Relaxed structures from a DFT study of the N vacancy at the threading mixed (a+c) dislocation in AlN (P63mc)

They can include metastable forms and reference structures, such as a clean host or a free molecule. Learned potentials proposed many of the starting structures, and made any amorphous part.

The defect in the dipole's cell (Al336N335, charge -2, net moment 1 μB), relaxed in r2SCAN:
671
Lattice="18.421 -18.8895 1.8583 18.7425 18.8895 -2.6399 0 0 9.9566" pbc="T T T"
N 22.902 11.657 -1.535
N 16.712 11.761 -1.463
Al 27.483 7.228 -1.397
N 19.837 11.705 -1.411
Al 25.939 9.858 -1.261
N 21.586 14.378 -1.26
Al 13.485 9.975 -1.19
N 18.525 14.427 -1.203
N 15.431 14.51 -1.236
Al 24.434 7.205 -1.073
Al 26.072 4.563 -1.038
Al 15.104 7.226 -1.013
Al 22.877 9.875 -0.991
Al 24.473 12.527 -1.009
Al 18.252 7.228 -0.887
Al 21.364 7.206 -0.907
Al 16.647 9.941 -0.946
Al 19.784 9.903 -0.884
Al 15.142 12.669 -0.923
N 20.417 17.103 -0.94
N 17.348 17.175 -0.889
Al 27.912 1.991 -0.767
Al 16.827 4.527 -0.804
Al 19.952 4.525 -0.772
Al 23.035 4.517 -0.842
Al 18.305 12.609 -0.771
Al 21.415 12.573 -0.807
Al 24.849 1.839 -0.68
Al 34.531 1.019 -0.571
Al 31.423 1.193 -0.618
Al 18.673 1.824 -0.584
Al 21.764 1.819 -0.609
Al 29.606 -0.567 -0.505
Al 17.044 15.348 -0.516
Al 20.109 15.289 -0.54
Al 26.656 -0.825 -0.415
N 31.874 4.668 -0.275
Al 18.94 18.019 -0.223
Al 9.451 0.488 -0.111
Al 33.411 3.699 -0.056
Al 28.615 -3.505 -0.033
N 7.089 4.419 -0.022
Al 6.565 0.781 0.051
Al 3.513 0.869 0.081
Al 13.161 -3.682 0.226
N 28.982 4.627 0.345
N 8.825 7.092 0.278
Al 30.324 -6.105 0.388
Al 5.434 3.538 0.39
N 10.39 9.893 0.4
N 10.37 4.276 0.458
N 27.436 7.237 0.482
N 8.74 -4.65 0.645
Al 8.621 3.437 0.587
N 11.962 7.12 0.627
N 25.895 9.874 0.624
Al 11.757 -6.368 0.701
Al 7.189 6.206 0.688
N 13.513 9.958 0.731
N 7.178 -7.276 0.798
Al 30.553 3.86 0.756
N 26.056 4.545 0.843
N 24.413 7.204 0.814
Al 29.014 6.387 0.902
N 15.123 7.208 0.901
N 22.851 9.888 0.901
N 24.417 12.56 0.88
Al 10.252 -9.025 0.987
Al 10.29 -3.833 1.04
N 13.678 4.419 0.953
Al 10.36 6.126 1.019
N 18.265 7.221 1.018
N 21.363 7.204 0.989
N 16.661 9.944 0.965
N 19.778 9.911 1.016
N 15.153 12.687 0.991
N 32.735 -1.473 1.053
N 27.949 1.931 1.12
N 16.851 4.505 1.105
N 19.97 4.512 1.129
N 23.044 4.505 1.052
Al 27.468 8.997 1.051
N 18.287 12.63 1.134
N 21.377 12.599 1.09
Al 8.751 -6.402 1.208
N 5.841 -4.574 1.175
Al 32.489 -3.285 1.233
N 24.871 1.815 1.22
Al 11.93 8.982 1.157
N 34.533 1.065 1.335
N 31.432 1.37 1.276
N 12.517 1.615 1.328
N 15.606 1.766 1.309
N 18.697 1.806 1.319
N 21.785 1.803 1.292
Al 25.98 6.334 1.317
Al 13.498 11.807 1.311
N 29.587 -0.569 1.373
Al 27.625 3.722 1.398
Al 13.552 6.269 1.402
Al 15.064 9.044 1.445
Al 24.408 8.981 1.381
N 20.036 15.326 1.358
N 16.934 15.37 1.374
N 7.785 -1.952 1.477
N 20.507 -0.905 1.522
N 23.589 -0.902 1.497
N 26.663 -0.851 1.479
Al 12.165 3.44 1.538
Al 22.924 6.304 1.549
N 4.737 -1.834 1.614
N 11.277 -1.351 1.606
N 14.327 -1 1.643
N 17.422 -0.916 1.566
Al 24.614 3.623 1.642
Al 16.705 6.328 1.591
Al 19.831 6.32 1.635
Al 18.211 9.029 1.586
Al 21.329 8.994 1.562
Al 16.677 11.747 1.616
Al 22.915 11.655 1.554
N 22.323 -14.387 1.718
N 19.211 -14.335 1.749
Al 7.407 -3.736 1.731
N 19.222 -3.612 1.746
N 22.312 -3.617 1.711
N 25.434 -3.596 1.749
Al 34.333 -0.752 1.73
N 9.434 0.554 1.745
Al 15.316 3.587 1.71
Al 19.827 11.695 1.668
N 18.872 18.059 1.672
Al 18.443 3.62 1.771
Al 21.543 3.612 1.75
N 33.387 3.781 1.815
Al 21.559 14.359 1.825
Al 15.257 14.469 1.772
N 16.152 -14.277 1.917
N 20.924 -11.687 1.876
N 24.068 -11.738 1.921
N 22.532 -9.022 1.921
N 20.918 -6.317 1.863
N 24.038 -6.326 1.882
N 16.159 -3.635 1.861
N 28.635 -3.507 1.883
Al 31.34 -0.518 1.851
N 6.573 0.825 1.945
Al 23.368 0.913 1.927
Al 26.476 0.975 1.868
Al 29.579 1.341 1.928
Al 18.461 14.399 1.872
Al 18.865 -17.967 1.987
N 17.829 -11.649 1.987
N 19.417 -8.994 1.959
N 25.674 -9.038 2.023
N 17.829 -6.309 1.959
N 27.185 -6.28 2.024
Al 4.419 -3.643 1.995
Al 14.126 0.832 2.015
N 3.526 0.899 1.98
Al 17.189 0.901 1.987
Al 20.274 0.909 1.967
N 16.336 -8.985 2.138
N 13.138 -3.772 2.094
Al 33.042 2.001 2.084
Al 20.378 17.076 2.137
Al 20.738 -15.294 2.232
N 14.771 -6.349 2.188
Al 18.998 -1.8 2.201
Al 22.085 -1.801 2.166
Al 25.181 -1.772 2.162
Al 28.29 -1.672 2.15
Al 11.187 0.521 2.178
Al 17.306 17.125 2.188
Al 17.672 -15.25 2.329
N 14.767 -11.619 2.265
N 30.39 -6.169 2.31
Al 15.922 -1.825 2.283
Al 9.424 -1.357 2.285
Al 6.345 -1.011 2.288
N 5.452 3.575 2.297
Al 22.469 -12.618 2.426
Al 17.72 -4.505 2.45
Al 20.789 -4.507 2.363
Al 23.901 -4.502 2.365
Al 12.852 -1.984 2.409
Al 3.263 -0.923 2.358
Al 19.371 -12.58 2.465
Al 20.972 -9.903 2.509
Al 24.091 -9.933 2.538
N 13.266 -8.996 2.456
Al 19.389 -7.2 2.52
Al 22.487 -7.213 2.476
Al 27.07 -4.433 2.465
N 8.636 3.462 2.479
N 30.417 3.71 2.525
Al 17.892 -9.882 2.627
Al 25.625 -7.204 2.557
N 11.717 -6.383 2.574
Al 8.204 1.617 2.646
N 7.208 6.224 2.596
Al 16.315 -12.543 2.664
N 11.723 -11.613 2.684
Al 27.234 -9.954 2.713
Al 16.333 -7.206 2.696
Al 14.701 -4.555 2.655
Al 5.124 1.745 2.665
Al 2.046 1.804 2.687
Al 28.786 -7.132 2.771
N 10.163 -3.709 2.816
Al 31.959 4.601 2.84
N 28.952 6.348 2.783
Al 14.837 -9.866 2.892
N 10.202 -9.014 2.867
Al 30.307 -4.347 2.925
N 10.415 6.13 2.942
N 27.416 8.961 2.935
Al 13.292 -7.23 3.014
N 32.164 -3.44 3.041
Al 7.096 4.379 3.044
Al 13.294 -12.493 3.06
N 8.686 -6.378 3.085
Al 11.71 -4.606 3.123
N 11.968 8.961 3.075
N 25.924 6.297 3.205
N 13.532 11.815 3.228
Al 11.784 -9.867 3.278
N 27.524 3.649 3.265
N 13.584 6.251 3.312
Al 8.795 7.078 3.339
N 24.367 8.959 3.27
N 12.138 3.455 3.424
N 22.883 6.279 3.444
N 15.088 9.04 3.356
N 22.897 11.657 3.444
Al 10.261 -7.26 3.458
N 24.547 3.584 3.535
Al 10.415 4.302 3.548
Al 29.085 4.604 3.461
N 16.705 6.314 3.497
N 19.808 6.304 3.536
N 18.209 9.033 3.492
N 21.309 8.988 3.459
Al 10.348 9.881 3.467
N 16.689 11.782 3.53
N 7.288 -3.656 3.594
N 34.233 -0.771 3.612
N 15.299 3.567 3.617
N 21.496 3.583 3.65
Al 27.481 7.221 3.582
N 19.83 11.709 3.568
N 31.315 -0.575 3.722
N 18.412 3.596 3.676
Al 11.945 7.135 3.688
Al 25.935 9.847 3.72
N 21.576 14.38 3.718
N 15.33 14.581 3.696
Al 8.835 -4.636 3.766
N 23.316 0.879 3.829
N 26.422 0.939 3.772
N 29.541 1.281 3.82
Al 13.484 9.977 3.794
N 18.495 14.435 3.771
N 18.874 -17.939 3.888
Al 7.225 -7.263 3.902
N 4.335 -3.597 3.887
N 14.107 0.796 3.907
N 17.159 0.868 3.886
N 20.231 0.877 3.868
Al 26.068 4.563 3.941
Al 24.431 7.202 3.906
N 28.223 -1.71 4.049
N 11.174 0.508 4.046
N 33.019 2.036 3.963
Al 13.649 4.459 4.013
Al 15.102 7.226 3.965
Al 22.874 9.874 3.987
Al 16.637 9.954 4.038
Al 24.471 12.522 3.967
N 20.409 17.106 4.036
N 20.749 -15.267 4.135
N 18.959 -1.833 4.099
N 22.039 -1.832 4.067
N 25.129 -1.804 4.063
Al 32.637 -1.721 4.123
N 9.313 -1.239 4.135
Al 23.032 4.517 4.137
Al 18.249 7.232 4.092
Al 21.361 7.207 4.071
Al 19.78 9.907 4.094
Al 15.113 12.727 4.071
N 17.34 17.177 4.083
N 17.674 -15.218 4.224
N 15.89 -1.865 4.177
N 6.263 -0.953 4.186
Al 27.897 1.999 4.215
Al 16.826 4.526 4.174
Al 19.95 4.526 4.207
Al 18.298 12.618 4.21
Al 21.412 12.575 4.172
N 22.474 -12.597 4.327
Al 5.85 -4.593 4.275
N 17.679 -4.536 4.343
N 20.749 -4.532 4.262
N 23.849 -4.529 4.269
N 12.851 -2.045 4.285
N 3.191 -0.874 4.256
Al 24.842 1.839 4.298
N 19.366 -12.561 4.361
N 20.96 -9.899 4.408
N 24.09 -9.933 4.444
N 19.36 -7.212 4.416
N 22.466 -7.226 4.378
N 26.96 -4.474 4.366
Al 34.495 0.981 4.396
Al 31.407 1.202 4.375
Al 12.496 1.648 4.405
Al 15.584 1.795 4.388
Al 18.672 1.824 4.395
Al 21.76 1.819 4.369
Al 20.096 15.292 4.435
Al 16.992 15.355 4.445
N 16.299 -12.521 4.549
N 17.869 -9.878 4.518
N 25.609 -7.229 4.465
N 14.652 -4.598 4.538
Al 29.568 -0.552 4.478
N 8.141 1.704 4.534
Al 17.396 -17.024 4.625
N 27.243 -9.982 4.627
N 16.292 -7.224 4.584
Al 7.738 -2.023 4.592
Al 17.402 -0.894 4.641
Al 20.485 -0.888 4.599
Al 23.565 -0.883 4.577
Al 26.638 -0.825 4.56
N 1.992 1.847 4.585
N 5.073 1.797 4.561
N 28.76 -7.221 4.68
N 29.982 -4.501 4.678
Al 4.7 -1.865 4.699
Al 14.302 -0.966 4.71
N 31.875 4.668 4.706
Al 19.249 -14.369 4.833
Al 22.346 -14.418 4.794
N 14.801 -9.88 4.777
Al 19.205 -3.595 4.825
Al 22.283 -3.601 4.787
Al 25.377 -3.578 4.821
Al 11.17 -1.365 4.785
Al 18.934 18.019 4.755
N 13.25 -12.511 4.938
N 13.246 -7.278 4.897
Al 20.91 -6.305 4.941
Al 16.152 -3.608 4.948
Al 9.457 0.494 4.883
Al 33.41 3.69 4.924
Al 16.212 -14.315 5.01
Al 24.064 -11.75 4.99
Al 20.94 -11.7 4.955
Al 19.428 -8.991 5.04
Al 22.528 -9.02 4.995
Al 17.832 -6.295 5.043
Al 24.019 -6.313 4.953
N 11.668 -4.746 4.971
Al 28.497 -3.521 4.964
Al 6.567 0.787 5.029
N 7.086 4.423 4.958
Al 17.865 -11.662 5.074
Al 25.656 -9.038 5.089
Al 27.156 -6.266 5.078
Al 3.507 0.869 5.059
N 11.738 -9.9 5.16
Al 16.361 -8.982 5.227
Al 13.15 -3.706 5.214
N 10.2 -7.317 5.337
Al 14.783 -6.329 5.278
N 28.976 4.631 5.322
N 8.821 7.088 5.256
Al 14.822 -11.641 5.36
Al 30.263 -6.175 5.394
Al 5.432 3.539 5.37
N 10.373 4.282 5.441
N 10.373 9.874 5.383
N 27.434 7.239 5.462
Al 13.31 -9.009 5.554
N 8.723 -4.708 5.614
Al 8.62 3.439 5.569
N 11.964 7.124 5.606
N 25.897 9.874 5.605
Al 11.768 -6.42 5.699
Al 30.547 3.871 5.732
Al 7.186 6.206 5.668
N 13.516 9.972 5.711
Al 11.782 -11.642 5.783
N 7.173 -7.292 5.783
N 26.055 4.545 5.823
N 24.413 7.204 5.793
Al 10.294 -3.816 5.87
N 13.685 4.434 5.929
Al 29.012 6.389 5.881
N 15.125 7.219 5.879
N 22.851 9.887 5.88
N 16.653 9.968 5.945
N 24.418 12.558 5.855
Al 10.249 -9.044 5.965
N 23.042 4.505 6.031
Al 10.36 6.131 5.998
N 18.263 7.229 5.996
N 21.362 7.204 5.967
Al 27.468 8.998 6.031
N 19.778 9.913 5.994
N 15.135 12.79 5.989
N 32.695 -1.592 6.053
N 27.946 1.931 6.102
N 16.852 4.511 6.082
N 19.969 4.515 6.108
Al 11.931 8.987 6.133
N 18.295 12.639 6.112
N 21.381 12.598 6.069
Al 8.753 -6.426 6.192
N 5.836 -4.578 6.154
N 24.867 1.816 6.199
N 34.516 1.056 6.292
N 31.433 1.343 6.267
N 12.514 1.645 6.3
N 15.607 1.774 6.29
N 18.697 1.809 6.298
N 21.784 1.804 6.271
Al 25.98 6.334 6.296
Al 13.483 11.84 6.282
N 20.07 15.33 6.334
N 17.035 15.406 6.35
N 29.559 -0.569 6.352
Al 27.625 3.722 6.38
Al 13.555 6.278 6.379
Al 24.409 8.981 6.359
Al 15.063 9.056 6.424
N 17.336 -16.993 6.518
Al 32.327 -3.391 6.523
N 7.805 -1.973 6.469
N 17.433 -0.914 6.542
N 20.508 -0.904 6.5
N 23.583 -0.901 6.476
N 26.645 -0.848 6.455
Al 12.168 3.458 6.502
Al 22.923 6.305 6.527
Al 21.328 8.995 6.54
Al 22.919 11.653 6.531
N 4.736 -1.835 6.596
N 14.368 -0.987 6.608
Al 24.612 3.623 6.621
Al 16.705 6.333 6.569
Al 19.829 6.323 6.613
Al 18.206 9.039 6.562
Al 19.829 11.694 6.646
Al 16.666 11.786 6.585
N 22.319 -14.388 6.697
N 19.205 -14.34 6.728
Al 7.424 -3.762 6.698
N 19.22 -3.612 6.724
N 22.302 -3.618 6.691
N 25.4 -3.598 6.729
N 11.379 -1.222 6.687
Al 34.309 -0.772 6.676
N 9.42 0.527 6.741
Al 15.316 3.593 6.688
Al 18.442 3.622 6.749
Al 21.542 3.613 6.728
N 18.912 18.072 6.652
N 20.914 -6.318 6.842
N 16.161 -3.633 6.842
Al 31.319 -0.574 6.81
Al 26.472 0.977 6.847
N 33.385 3.773 6.796
Al 18.507 14.403 6.849
Al 21.579 14.357 6.801
Al 15.344 14.661 6.826
N 16.148 -14.279 6.895
N 20.921 -11.689 6.855
N 24.064 -11.739 6.899
N 19.415 -8.995 6.937
N 22.528 -9.024 6.899
N 17.826 -6.309 6.938
N 24.028 -6.328 6.86
N 28.507 -3.497 6.862
N 6.563 0.823 6.916
Al 20.273 0.909 6.945
Al 23.366 0.914 6.906
Al 29.583 1.328 6.905
Al 18.85 -17.976 6.966
N 17.827 -11.65 6.966
N 25.668 -9.044 7
N 27.164 -6.288 6.995
Al 4.419 -3.644 6.973
Al 14.119 0.838 6.979
N 3.521 0.9 6.956
Al 17.189 0.903 6.963
N 16.333 -8.984 7.117
N 13.143 -3.745 7.082
Al 22.082 -1.801 7.145
Al 25.171 -1.773 7.142
Al 28.263 -1.668 7.135
Al 33.04 1.988 7.063
Al 20.405 17.077 7.114
Al 20.733 -15.297 7.211
N 14.765 -11.616 7.245
N 14.766 -6.344 7.164
Al 19.002 -1.8 7.179
Al 6.369 -1.018 7.249
Al 11.169 0.563 7.158
Al 17.353 17.152 7.158
Al 17.664 -15.26 7.307
N 30.311 -6.245 7.302
Al 20.784 -4.508 7.342
Al 23.884 -4.505 7.347
Al 15.939 -1.82 7.257
Al 9.557 -1.579 7.293
Al 3.264 -0.922 7.335
N 5.45 3.574 7.277
Al 19.368 -12.583 7.444
Al 22.466 -12.619 7.404
N 13.262 -8.985 7.439
Al 17.719 -4.505 7.428
Al 12.91 -1.947 7.376
Al 20.969 -9.905 7.488
Al 24.086 -9.936 7.516
Al 19.386 -7.201 7.499
Al 22.481 -7.216 7.454
Al 25.613 -7.211 7.53
Al 27.018 -4.444 7.453
N 8.637 3.459 7.462
N 30.418 3.709 7.5
Al 16.313 -12.544 7.643
Al 17.889 -9.882 7.605
N 11.71 -6.356 7.577
Al 14.699 -4.549 7.628
Al 30.209 -4.339 7.64
Al 8.199 1.603 7.606
Al 5.122 1.742 7.641
N 7.21 6.227 7.576
N 11.722 -11.612 7.663
Al 27.224 -9.964 7.695
Al 16.329 -7.203 7.672
N 10.133 -3.646 7.705
Al 2.042 1.804 7.664
N 10.2 -9.011 7.846
Al 28.748 -7.164 7.762
Al 31.96 4.601 7.816
N 28.954 6.352 7.762
Al 14.834 -9.861 7.872
N 10.415 6.134 7.92
N 27.421 8.971 7.914
Al 13.294 -12.492 8.04
Al 13.287 -7.214 7.997
Al 7.097 4.379 8.021
N 11.969 8.967 8.05
N 8.693 -6.364 8.074
Al 11.675 -4.545 8.053
N 27.531 3.648 8.247
N 25.928 6.299 8.183
N 24.372 8.963 8.248
N 13.549 11.811 8.199
Al 11.783 -9.865 8.257
N 13.586 6.258 8.29
Al 8.798 7.085 8.32
N 15.091 9.039 8.336
Al 10.26 -7.257 8.436
N 12.145 3.471 8.396
Al 29.09 4.607 8.44
N 22.886 6.28 8.422
N 21.313 8.987 8.437
Al 10.361 9.902 8.447
N 24.551 3.584 8.513
Al 10.413 4.303 8.521
N 16.707 6.314 8.476
N 19.811 6.303 8.514
N 18.216 9.026 8.467
N 7.3 -3.666 8.572
N 34.336 -0.678 8.562
N 15.299 3.572 8.596
N 21.499 3.582 8.628
Al 8.866 -4.613 8.733
N 31.353 -0.611 8.677
N 18.413 3.596 8.654
Al 11.944 7.138 8.665
N 20.234 0.877 8.847
N 23.321 0.878 8.808
N 26.432 0.938 8.751
N 29.56 1.264 8.797
N 18.867 -17.939 8.865
Al 7.228 -7.259 8.875
N 4.351 -3.598 8.864
N 14.101 0.805 8.878
N 17.159 0.869 8.863
N 33.034 2.038 8.947
N 22.047 -1.832 9.047
N 25.145 -1.805 9.045
N 28.248 -1.705 9.036
N 11.15 0.595 9.037
Al 13.65 4.469 8.991
N 20.747 -15.267 9.112
N 18.964 -1.833 9.079
Al 32.806 -1.605 9.11
N 17.669 -15.221 9.199
Al 5.861 -4.597 9.249
N 20.757 -4.531 9.242
N 15.898 -1.86 9.157
N 9.43 -1.358 9.193
N 6.294 -0.955 9.152
N 3.214 -0.872 9.233
N 19.365 -12.562 9.339
N 22.474 -12.596 9.306
N 17.681 -4.535 9.321
N 23.872 -4.526 9.253
N 12.881 -2.017 9.258
N 20.961 -9.898 9.387
N 24.093 -9.93 9.423
N 19.361 -7.212 9.394
N 22.469 -7.224 9.357
N 25.618 -7.223 9.444
N 27.032 -4.468 9.366
Al 12.509 1.692 9.376
Al 15.584 1.798 9.36
N 16.296 -12.519 9.528
N 17.867 -9.877 9.497
N 14.646 -4.591 9.513
N 8.132 1.678 9.497
N 5.077 1.794 9.541
Al 17.383 -17.031 9.596
N 27.249 -9.969 9.61
N 16.29 -7.22 9.562
N 30.234 -4.364 9.569
Al 7.754 -2.034 9.553
Al 17.409 -0.891 9.621
Al 20.49 -0.888 9.578
Al 23.575 -0.884 9.555
N 2.003 1.851 9.562
N 28.784 -7.173 9.679
Al 4.721 -1.865 9.669
Al 11.283 -1.194 9.675
Al 14.327 -0.949 9.696
Al 19.246 -14.371 9.81
Al 22.345 -14.418 9.771
N 14.795 -9.87 9.757
Al 19.209 -3.595 9.804
Al 22.296 -3.601 9.766
Al 25.414 -3.577 9.803
N 13.249 -12.508 9.917
Al 20.94 -11.7 9.933
N 13.234 -7.245 9.878
Al 20.912 -6.305 9.92
Al 24.024 -6.312 9.934
N 11.601 -4.629 9.937
Al 16.155 -3.607 9.925
Al 16.21 -14.316 9.987
Al 24.065 -11.749 9.969
Al 19.428 -8.991 10.019
Al 22.529 -9.019 9.974
Al 17.832 -6.295 10.021
Al 17.864 -11.662 10.052
N 11.735 -9.889 10.138
Al 25.658 -9.034 10.07
Al 27.162 -6.262 10.072
Al 16.36 -8.979 10.206
Al 14.82 -11.635 10.338
N 10.199 -7.29 10.312
Al 14.787 -6.321 10.261
Al 13.304 -8.991 10.531
Al 11.782 -11.634 10.761
N 17.359 -16.973 11.495
